Relaxed structures from a DFT study of ring-C5 adsorbed on Mo(321)

They can include metastable forms and reference structures, such as a clean host or a free molecule. Learned potentials proposed many of the starting structures, and made any amorphous part.

A slab (C5Mo66), relaxed in rev-vdW-DF2 with the first 30 atoms held:
71
Lattice="9.9571 0 0 -1.9914 11.1768 0 0 0 22.5" pbc="T T F"
Mo 0 0 6
Mo 7.966 1.863 6
Mo 5.974 3.726 6
Mo 3.983 5.588 6
Mo 1.991 7.451 6
Mo 0 9.314 6
Mo 2.987 0.532 6.841
Mo 0.996 2.395 6.841
Mo 8.961 4.258 6.841
Mo 6.97 6.121 6.841
Mo 4.978 7.983 6.841
Mo 2.987 9.846 6.841
Mo 5.974 1.065 7.683
Mo 3.983 2.927 7.683
Mo 1.991 4.79 7.683
Mo 0 6.653 7.683
Mo 7.966 8.516 7.683
Mo 5.974 10.379 7.683
Mo 8.961 1.597 8.525
Mo 6.97 3.46 8.525
Mo 4.978 5.322 8.525
Mo 2.987 7.185 8.525
Mo 0.996 9.048 8.525
Mo -0.996 10.911 8.525
Mo 3.983 0.266 9.366
Mo 1.991 2.129 9.366
Mo 0 3.992 9.366
Mo 7.966 5.854 9.366
Mo 5.974 7.717 9.366
Mo 3.983 9.58 9.366
Mo 6.98 0.801 10.194
Mo 4.991 2.663 10.208
Mo 1.044 6.362 10.242
Mo -0.961 8.24 10.232
Mo 6.993 10.102 10.195
Mo 2.989 4.533 10.266
Mo 0.041 1.302 11.045
Mo 7.995 3.169 11.059
Mo 6.002 5.035 11.061
Mo 4.02 6.901 11.098
Mo 2.043 8.742 11.101
Mo 0.04 10.623 11.056
Mo 5.021 0 11.883
Mo 3.022 1.832 11.894
Mo 1.006 3.699 11.942
Mo -0.965 5.57 11.899
Mo 7.016 7.436 11.877
Mo 5.054 9.317 11.867
Mo 7.992 0.531 12.733
Mo -0.022 7.974 12.724
Mo 5.977 2.388 12.759
Mo 4.021 4.201 12.831
Mo 7.996 9.841 12.754
Mo 1.978 6.176 13.04
Mo 0.941 1.031 13.51
Mo 8.894 2.839 13.47
Mo 6.96 4.78 13.466
Mo 5.034 6.686 13.537
Mo 0.935 10.452 13.495
Mo 2.982 8.714 13.581
Mo 7.886 7.206 14.25
Mo 6 9.069 14.196
Mo 3.994 10.953 14.224
Mo 3.935 1.52 14.25
Mo 1.979 3.311 14.261
Mo -0.321 5.281 14.325
C 3.207 5.344 14.632
C 3.402 6.821 14.771
C 2.123 7.466 15.015
C 1.795 5.158 15.142
C 1.149 6.46 15.238

A slab (C5Mo66), relaxed in rev-vdW-DF2 with the first 30 atoms held:
71
Lattice="9.9571 0 0 -1.9914 11.1768 0 0 0 22.5" pbc="T T F"
Mo 0 0 6
Mo 7.966 1.863 6
Mo 5.974 3.726 6
Mo 3.983 5.588 6
Mo 1.991 7.451 6
Mo 0 9.314 6
Mo 2.987 0.532 6.841
Mo 0.996 2.395 6.841
Mo 8.961 4.258 6.841
Mo 6.97 6.121 6.841
Mo 4.978 7.983 6.841
Mo 2.987 9.846 6.841
Mo 5.974 1.065 7.683
Mo 3.983 2.927 7.683
Mo 1.991 4.79 7.683
Mo 0 6.653 7.683
Mo 7.966 8.516 7.683
Mo 5.974 10.379 7.683
Mo 8.961 1.597 8.525
Mo 6.97 3.46 8.525
Mo 4.978 5.322 8.525
Mo 2.987 7.185 8.525
Mo 0.996 9.048 8.525
Mo -0.996 10.911 8.525
Mo 3.983 0.266 9.366
Mo 1.991 2.129 9.366
Mo 0 3.992 9.366
Mo 7.966 5.854 9.366
Mo 5.974 7.717 9.366
Mo 3.983 9.58 9.366
Mo 6.961 0.786 10.216
Mo 5.005 2.652 10.228
Mo 3.011 4.518 10.225
Mo 1.019 6.37 10.215
Mo -0.972 8.236 10.2
Mo 6.966 10.107 10.215
Mo -0.016 1.321 10.949
Mo 7.991 3.18 11.081
Mo 6.009 5.036 11.081
Mo 4.029 6.887 11.08
Mo 2.043 8.755 11.088
Mo 0.059 10.608 11.053
Mo 3.073 1.859 11.868
Mo 1.013 3.692 11.935
Mo -0.959 5.567 11.906
Mo 6.997 7.411 11.908
Mo 5.038 9.306 11.943
Mo 3.036 11.154 11.93
Mo 8.004 9.772 12.73
Mo 7.978 0.582 12.837
Mo 6.011 2.391 12.8
Mo 4.014 4.233 12.815
Mo 2.045 6.093 12.786
Mo 0.046 7.952 12.774
Mo 0.996 1.04 13.283
Mo 6.951 4.804 13.513
Mo 4.956 6.667 13.499
Mo 3.022 8.511 13.515
Mo 8.911 3.004 13.627
Mo 0.969 10.292 13.597
Mo -0.001 5.39 14.248
Mo 7.941 7.162 14.231
Mo 3.904 10.906 14.243
Mo 3.817 1.542 14.251
Mo 1.895 3.483 14.315
Mo 6.137 9.122 14.274
C 9.311 1.027 14.71
C 8.01 10.879 14.736
C 0.336 2.057 15.119
C -0.481 11.134 15.07
C 1.667 1.423 15.322
